Relaxed structures from a DFT study of EtOH adsorbed on bare GaAs(110)

They can include metastable forms and reference structures, such as a clean host or a free molecule. Learned potentials proposed many of the starting structures, and made any amorphous part.

A slab (As30C2Ga30H6O), relaxed in r2SCAN+rVV10 with the first 24 atoms held:
69
Lattice="11.9803 0 0 0 11.2952 0 0 0 29" pbc="T T F"
As 1.997 1.584 5
As 5.99 1.583 5.001
As 9.984 1.584 5
As 1.997 7.231 5
As 5.99 7.231 5
As 9.984 7.231 5
Ga 0 0.397 5.671
Ga 3.993 0.396 5.671
Ga 7.987 0.396 5.671
Ga 0 6.044 5.671
Ga 3.993 6.044 5.671
Ga 7.987 6.044 5.671
Ga 1.996 2.787 7.159
Ga 5.99 2.787 7.159
Ga 9.984 2.787 7.159
As 0 4.211 7.239
As 3.993 4.21 7.239
As 7.987 4.21 7.239
Ga 1.997 8.434 7.158
Ga 5.99 8.434 7.159
Ga 9.984 8.434 7.158
As 0 9.858 7.238
As 3.994 9.858 7.238
As 7.987 9.858 7.238
Ga 0.002 0 9.233
Ga 3.997 0.01 9.221
Ga 7.988 -0.001 9.235
As 1.996 1.437 9.232
As 5.994 1.437 9.236
As 9.987 1.436 9.236
Ga 3.998 5.637 9.235
Ga 7.984 5.638 9.236
Ga 11.972 5.644 9.232
As 1.995 7.066 9.22
As 5.991 7.075 9.231
As 9.978 7.079 9.233
As 0.01 4.222 11.233
As 3.996 4.192 11.227
As 7.977 4.198 11.23
As 0.004 9.862 11.232
As 3.996 9.877 11.188
As 7.982 9.861 11.233
Ga 1.994 2.773 11.318
Ga 5.984 2.754 11.337
Ga 9.986 2.797 11.308
Ga 5.978 8.444 11.291
Ga 9.983 8.447 11.295
Ga 2.014 8.451 11.256
Ga 7.964 0.398 12.811
Ga 11.974 0.411 12.798
Ga 4.029 6.029 12.776
Ga 8.001 6.038 12.783
Ga 11.973 6.062 12.794
Ga 3.963 0.224 12.977
As 2.029 7.232 13.421
As 1.987 1.586 13.459
As 5.96 1.552 13.481
As 9.97 1.585 13.461
As 6.007 7.231 13.456
As 9.984 7.248 13.466
H 3.329 9.317 14.246
O 3.876 10.094 14.483
C 3.624 10.454 15.869
H 4.219 0.057 16.034
H 2.567 10.714 15.977
H 3.445 8.427 16.571
H 5.088 9.084 16.642
C 4.034 9.323 16.777
H 3.866 9.607 17.817

A slab (As30C2Ga30H6O), relaxed in r2SCAN+rVV10 with the first 24 atoms held:
69
Lattice="11.9803 0 0 0 11.2952 0 0 0 29" pbc="T T F"
As 1.997 1.584 5
As 5.99 1.583 5.001
As 9.984 1.584 5
As 1.997 7.231 5
As 5.99 7.231 5
As 9.984 7.231 5
Ga 0 0.397 5.671
Ga 3.993 0.396 5.671
Ga 7.987 0.396 5.671
Ga 0 6.044 5.671
Ga 3.993 6.044 5.671
Ga 7.987 6.044 5.671
Ga 1.996 2.787 7.159
Ga 5.99 2.787 7.159
Ga 9.984 2.787 7.159
As 0 4.211 7.239
As 3.993 4.21 7.239
As 7.987 4.21 7.239
Ga 1.997 8.434 7.158
Ga 5.99 8.434 7.159
Ga 9.984 8.434 7.158
As 0 9.858 7.238
As 3.994 9.858 7.238
As 7.987 9.858 7.238
Ga 3.991 0 9.233
Ga 7.986 -0.001 9.235
Ga 11.977 0.009 9.221
As 1.997 1.437 9.233
As 5.987 1.437 9.236
As 9.979 1.436 9.235
Ga 4 5.644 9.232
Ga 7.989 5.639 9.236
Ga 11.976 5.637 9.235
As 1.998 7.066 9.22
As 5.995 7.079 9.234
As 9.983 7.074 9.23
As 3.983 4.222 11.234
As 7.996 4.199 11.23
As 11.978 4.191 11.226
As 3.989 9.863 11.232
As 7.991 9.861 11.233
As 11.977 9.877 11.187
Ga 1.999 2.773 11.319
Ga 5.987 2.797 11.309
Ga 9.989 2.755 11.336
Ga 5.989 8.447 11.296
Ga 9.995 8.443 11.29
Ga 1.979 8.45 11.258
Ga 3.999 0.41 12.8
Ga 8.007 0.398 12.81
Ga 7.971 6.038 12.784
Ga 11.946 6.03 12.776
Ga 4 6.062 12.796
Ga 0.029 0.225 12.974
As 1.964 7.232 13.423
As 2.005 1.585 13.459
As 6.002 1.586 13.462
As 10.013 1.551 13.48
As 5.989 7.25 13.467
As 9.966 7.229 13.456
H 0.652 9.309 14.237
O 0.113 10.092 14.475
C 0.358 10.439 15.865
H 11.794 0.075 16.021
H 1.425 10.639 15.993
H 0.394 8.402 16.565
H 10.777 9.165 16.609
C 11.842 9.335 16.764
H 0.029 9.604 17.808

A slab (As30C2Ga30H6O), relaxed in r2SCAN+rVV10 with the first 24 atoms held:
69
Lattice="11.9803 0 0 0 11.2952 0 0 0 29" pbc="T T F"
As 1.997 1.584 5
As 5.99 1.583 5.001
As 9.984 1.584 5
As 1.997 7.231 5
As 5.99 7.231 5
As 9.984 7.231 5
Ga 0 0.397 5.671
Ga 3.993 0.396 5.671
Ga 7.987 0.396 5.671
Ga 0 6.044 5.671
Ga 3.993 6.044 5.671
Ga 7.987 6.044 5.671
Ga 1.996 2.787 7.159
Ga 5.99 2.787 7.159
Ga 9.984 2.787 7.159
As 0 4.211 7.239
As 3.993 4.21 7.239
As 7.987 4.21 7.239
Ga 1.997 8.434 7.158
Ga 5.99 8.434 7.159
Ga 9.984 8.434 7.158
As 0 9.858 7.238
As 3.994 9.858 7.238
As 7.987 9.858 7.238
Ga 3.99 0.01 9.221
Ga 7.984 0 9.233
Ga 11.978 -0.001 9.235
As 1.992 1.436 9.236
As 5.99 1.437 9.233
As 9.979 1.436 9.236
Ga 0.002 5.639 9.236
Ga 3.988 5.637 9.235
Ga 7.994 5.644 9.232
As 1.995 7.075 9.231
As 5.991 7.066 9.221
As 9.988 7.079 9.233
As 0.007 4.199 11.229
As 3.99 4.192 11.227
As 7.975 4.222 11.235
As 0.003 9.861 11.233
As 3.989 9.877 11.188
As 7.981 9.863 11.232
Ga 2.001 2.756 11.335
Ga 5.991 2.773 11.32
Ga 9.978 2.797 11.309
Ga 2.007 8.444 11.291
Ga 9.982 8.447 11.295
Ga 5.971 8.451 11.257
Ga 0.019 0.399 12.81
Ga 7.99 0.41 12.799
Ga 3.956 6.03 12.777
Ga 11.963 6.037 12.782
Ga 7.991 6.063 12.796
Ga 4.018 0.226 12.975
As 5.955 7.234 13.423
As 2.023 1.554 13.479
As 5.995 1.584 13.46
As 9.993 1.585 13.461
As 1.976 7.231 13.455
As 9.981 7.249 13.466
H 4.649 9.325 14.267
O 4.086 10.097 14.481
C 4.262 10.459 15.877
H 3.657 0.061 16.009
H 5.311 10.72 16.043
H 4.398 8.432 16.59
H 2.756 9.093 16.572
C 3.802 9.33 16.764
H 3.914 9.614 17.812

A slab (As30C2Ga30H6O), relaxed in r2SCAN+rVV10 with the first 24 atoms held:
69
Lattice="11.9803 0 0 0 11.2952 0 0 0 29" pbc="T T F"
As 1.997 1.584 5
As 5.99 1.583 5.001
As 9.984 1.584 5
As 1.997 7.231 5
As 5.99 7.231 5
As 9.984 7.231 5
Ga 0 0.397 5.671
Ga 3.993 0.396 5.671
Ga 7.987 0.396 5.671
Ga 0 6.044 5.671
Ga 3.993 6.044 5.671
Ga 7.987 6.044 5.671
Ga 1.996 2.787 7.159
Ga 5.99 2.787 7.159
Ga 9.984 2.787 7.159
As 0 4.211 7.239
As 3.993 4.21 7.239
As 7.987 4.21 7.239
Ga 1.997 8.434 7.158
Ga 5.99 8.434 7.159
Ga 9.984 8.434 7.158
As 0 9.858 7.238
As 3.994 9.858 7.238
As 7.987 9.858 7.238
As 1.997 1.427 9.229
As 5.991 1.419 9.221
As 9.99 1.432 9.233
Ga 7.985 5.646 9.235
Ga 11.978 5.647 9.236
Ga 3.992 5.654 9.226
As 1.993 7.079 9.234
As 5.992 7.083 9.23
As 9.979 7.084 9.236
Ga 0.004 11.285 9.237
Ga 3.989 11.284 9.234
Ga 7.995 11.294 9.23
As 0.004 4.211 11.233
As 3.994 4.237 11.204
As 7.98 4.216 11.236
As 0.013 9.843 11.231
As 3.991 9.829 11.217
As 7.978 9.873 11.23
Ga 2.013 2.8 11.285
Ga 5.97 2.802 11.26
Ga 9.981 2.799 11.295
Ga 2.003 8.392 11.335
Ga 5.998 8.419 11.314
Ga 9.98 8.446 11.308
Ga 3.962 0.368 12.764
Ga 7.99 0.413 12.797
Ga 11.96 0.389 12.782
Ga 0.013 6.045 12.807
Ga 7.986 6.061 12.803
Ga 4.035 5.872 13.008
As 1.985 1.571 13.441
As 5.949 1.577 13.422
As 9.981 1.601 13.468
As 2.021 7.191 13.485
As 6 7.248 13.457
As 9.993 7.234 13.461
H 4.66 3.655 14.283
O 4.281 4.51 14.566
H 2.335 4.328 15.265
C 3.349 4.326 15.673
H 3.545 3.34 16.095
H 3.399 6.406 16.214
C 3.563 5.43 16.673
H 4.575 5.399 17.077
H 2.852 5.32 17.494
